Relaxed structures from a DFT study of anatase TiO2 with 1 Be for Ti and 2 Ta for Ti in 8 formula units; lowest arrangement found, stress-free

They can include metastable forms, forms that only their symmetry keeps from distorting, and reference structures, such as a clean host or a free molecule. Many lattices were held, and may come from another functional. Learned potentials proposed many of the starting structures, and made any amorphous part.

A crystal, started in the anatase structure (1 Be, 16 O, 2 Ta and 5 Ti atoms), loosely relaxed in PBEsol with the lattice free:
24
Lattice="3.8441 3.8 -0.0338 3.8572 -3.8131 -0.0354 0.086 -0.0019 -9.5522" pbc="T T T"
Ti 3.897 3.718 -9.435
O 3.817 -1.871 -9.262
O 4.2 1.886 -9.192
O 3.985 0.023 -7.664
Be 4.545 1.487 -7.691
O 3.866 -3.71 -7.638
Ti 3.903 -1.878 -7.291
O 5.712 -1.918 -6.812
O 5.783 1.896 -6.823
O 3.847 -1.755 -5.195
O 3.879 1.829 -5.005
Ta 5.861 -1.87 -4.935
Ta 1.94 -1.859 -4.801
O 5.889 0.024 -4.416
O 1.84 0.051 -4.377
O 1.958 -1.864 -2.766
O 5.677 -1.868 -2.817
Ti 5.71 0.001 -2.301
Ti 1.781 0.077 -2.273
O 7.679 -0.027 -2.054
O 3.839 0.086 -2.014
O 5.786 -0.141 -0.432
O 1.905 0.145 -0.388
Ti 3.795 -0.035 -0.052

A crystal, started in the anatase structure (1 Be, 16 O, 2 Ta and 5 Ti atoms), loosely relaxed in PBEsol with the lattice free:
24
Lattice="3.8092 3.7707 0.0333 3.8175 -3.7791 0.0361 -0.0861 0.0035 -9.704" pbc="T T T"
Ta 3.846 0.002 -9.63
O 3.854 -1.909 -9.206
O 3.729 1.912 -9.211
O 0.041 0.004 -7.648
O 3.707 0.003 -7.616
Ti 3.811 -1.947 -7.173
Ti 3.74 1.938 -7.169
O 5.678 -1.819 -6.8
O 5.677 1.826 -6.805
O 3.768 -2.01 -5.232
O 3.737 2.03 -5.239
Ti 1.886 -1.882 -4.914
Ti 5.687 -1.808 -4.745
O 1.95 -0.019 -4.48
O 5.413 0.033 -4.404
O 1.921 1.866 -2.906
O 5.667 1.856 -2.855
Be 5.18 0.344 -2.846
Ta 1.895 0 -2.436
O 3.898 0.028 -1.969
O 0.071 0.032 -1.916
O 1.994 -0.069 -0.398
O 5.798 0.063 -0.098
Ti 7.614 -0.006 0.016

A crystal, started in the anatase structure (1 Be, 16 O, 2 Ta and 5 Ti atoms), loosely relaxed in PBEsol with the lattice free:
24
Lattice="3.8144 3.8065 -0.0252 3.8283 -3.8204 0.0233 0.0025 0.06 -9.5787" pbc="T T T"
Ti 3.844 3.829 -9.564
O 3.817 -1.954 -9.155
O 3.791 1.879 -9.154
O 0.128 -0.019 -7.576
Ta 3.872 -1.82 -7.269
O 3.824 0.05 -7.312
Ti 3.872 1.884 -7.239
O 5.773 1.87 -6.781
O 1.963 1.969 -6.772
O 3.866 -2.009 -5.167
O 3.865 1.965 -5.158
Ti 2.031 -1.932 -4.787
Ti 2.036 1.888 -4.816
O 2.032 -0.008 -4.382
O 5.713 -0.013 -4.379
O 2.054 -1.906 -2.775
O 5.565 -1.909 -2.793
Ti 1.821 -0.031 -2.414
Ta 5.644 -0.021 -2.292
O 3.826 3.674 -2.114
O 3.773 0.281 -1.935
O 1.884 0.042 -0.475
O 5.85 -0.073 -0.408
Be 3.341 0.599 -0.419

A crystal, started in the anatase structure (1 Be, 16 O, 2 Ta and 5 Ti atoms), loosely relaxed in PBEsol with the lattice free:
24
Lattice="3.8178 3.8363 0.0252 3.808 -3.8265 0.0171 -0.0525 -0.01 -9.5994" pbc="T T T"
O 3.689 -1.99 -9.14
Be 4.332 0.541 -9.101
O 3.787 2 -9.062
O 4.004 0.101 -7.601
O 7.443 0.047 -7.43
Ta 3.728 -1.775 -7.257
Ti 3.706 2.068 -7.123
O 1.839 -1.707 -6.759
O 1.839 1.835 -6.765
O 3.735 -1.853 -5.166
O 3.737 1.844 -5.157
Ti 1.824 1.777 -4.746
Ti 5.645 1.896 -4.732
O 1.742 -0.011 -4.404
O 5.715 0.018 -4.371
O 5.581 -1.936 -2.772
O 5.658 1.93 -2.767
Ta 5.56 -0.002 -2.328
Ti 1.859 -0.006 -2.244
O 3.692 0.024 -2.244
O 7.517 -0.077 -1.925
O 1.79 0.066 -0.429
O 5.594 0.1 -0.357
Ti 3.812 -3.797 0.001

A crystal, started in the anatase structure (1 Be, 16 O, 2 Ta and 5 Ti atoms), loosely relaxed in PBEsol with the lattice free:
24
Lattice="3.8153 3.7971 0.0235 3.8062 -3.7882 -0.0259 0.0027 -0.0612 -9.6678" pbc="T T T"
Ti 3.877 3.654 -9.574
O 3.984 -2.009 -9.268
O 3.707 1.788 -9.254
O 3.859 -0.12 -7.673
O 3.742 3.671 -7.648
Ti 3.756 -2.019 -7.19
Ti 3.714 1.766 -7.163
O 1.894 1.697 -6.871
O 5.712 1.835 -6.878
O 3.8 -1.99 -5.295
O 3.792 1.741 -5.268
Ti 5.702 1.686 -4.867
Ti 5.701 -1.911 -4.811
O 5.732 -0.111 -4.772
O 1.829 -0.164 -4.471
O 5.774 1.714 -2.87
O 1.945 1.778 -2.922
Ta 1.896 -0.091 -2.525
O 3.754 -0.101 -1.986
Be 6.155 0.454 -2.034
O 3.841 3.755 -1.928
O 5.783 0.191 -0.474
O 1.904 -0.175 -0.36
Ta 3.901 -0.062 -0.054

A crystal, started in the anatase structure (1 Be, 16 O, 2 Ta and 5 Ti atoms), relaxed in PBEsol with the lattice free:
24
Lattice="3.8043 3.7691 0.0365 3.8137 -3.7785 0.0336 -0.0866 -0.0035 -9.6889" pbc="T T T"
Ti 3.738 0.055 -9.593
O 3.848 -1.94 -9.299
O 3.454 1.891 -9.243
O 3.789 -0.054 -7.721
Be 3.213 2.202 -7.677
O 3.709 3.712 -7.7
Ta 3.82 -1.921 -7.261
O 1.939 -1.886 -6.785
O 1.936 1.881 -6.807
O 3.845 -1.977 -5.214
O 3.749 1.942 -4.956
Ti 1.924 1.867 -4.779
Ta 5.61 1.864 -4.831
O 1.951 -0.013 -4.364
O 5.63 -0.03 -4.333
O 2.014 -1.909 -2.79
O 5.658 -1.912 -2.737
Ti 1.966 -0.027 -2.334
Ti 5.71 -0.028 -2.296
O 3.818 0.056 -1.96
O 3.814 3.68 -1.962
O 1.911 -0.152 -0.396
O 5.694 0.118 -0.367
Ti 0.025 -0.026 -0.071

A crystal, started in the anatase structure (1 Be, 16 O, 2 Ta and 5 Ti atoms), relaxed in r2SCAN+rVV10 with the lattice free:
24
Lattice="3.8059 3.7751 0.0345 3.8158 -3.785 0.0275 -0.0769 -0.0088 -9.6406" pbc="T T T"
Ti 3.761 0.059 -9.537
O 3.884 -1.954 -9.264
O 3.456 1.888 -9.195
O 3.809 -0.072 -7.673
O 3.707 3.709 -7.655
Be 3.193 2.221 -7.646
Ta 3.825 -1.939 -7.228
O 1.939 -1.894 -6.768
O 1.941 1.865 -6.779
O 3.845 -2.007 -5.188
O 3.749 1.992 -4.917
Ti 1.921 1.866 -4.753
Ta 5.602 1.866 -4.822
O 1.988 -0.015 -4.356
O 5.598 -0.028 -4.33
O 2.031 -1.915 -2.782
O 5.654 -1.917 -2.723
Ti 1.982 -0.035 -2.329
Ti 5.718 -0.028 -2.294
O 3.826 0.068 -1.956
O 3.823 3.674 -1.963
O 1.922 -0.171 -0.388
O 5.706 0.131 -0.365
Ti 0.041 -0.026 -0.072

A crystal, started in the anatase structure (1 Be, 16 O, 2 Ta and 5 Ti atoms), relaxed in LDA with the lattice free:
24
Lattice="3.7709 3.7259 0.0407 3.7775 -3.7324 0.0284 -0.0852 -0.0156 -9.624" pbc="T T T"
Ti 3.699 0.026 -9.541
O 3.819 -1.926 -9.237
O 3.407 1.846 -9.185
O 3.752 -0.043 -7.657
Be 3.235 2.102 -7.604
O 3.695 3.633 -7.643
Ta 3.79 -1.913 -7.22
O 1.91 -1.889 -6.759
O 1.929 1.837 -6.757
O 3.804 -1.973 -5.186
O 3.71 2.002 -4.933
Ti 1.903 1.851 -4.755
Ta 5.558 1.851 -4.806
O 1.976 0 -4.333
O 5.52 -0.022 -4.299
O 2.001 -1.882 -2.78
O 5.6 -1.883 -2.719
Ti 1.937 -0.018 -2.315
Ti 5.657 -0.019 -2.279
O 3.782 0.068 -1.933
O 3.781 3.634 -1.949
O 1.889 -0.168 -0.391
O 5.646 0.125 -0.36
Ti 3.787 3.678 -0.018
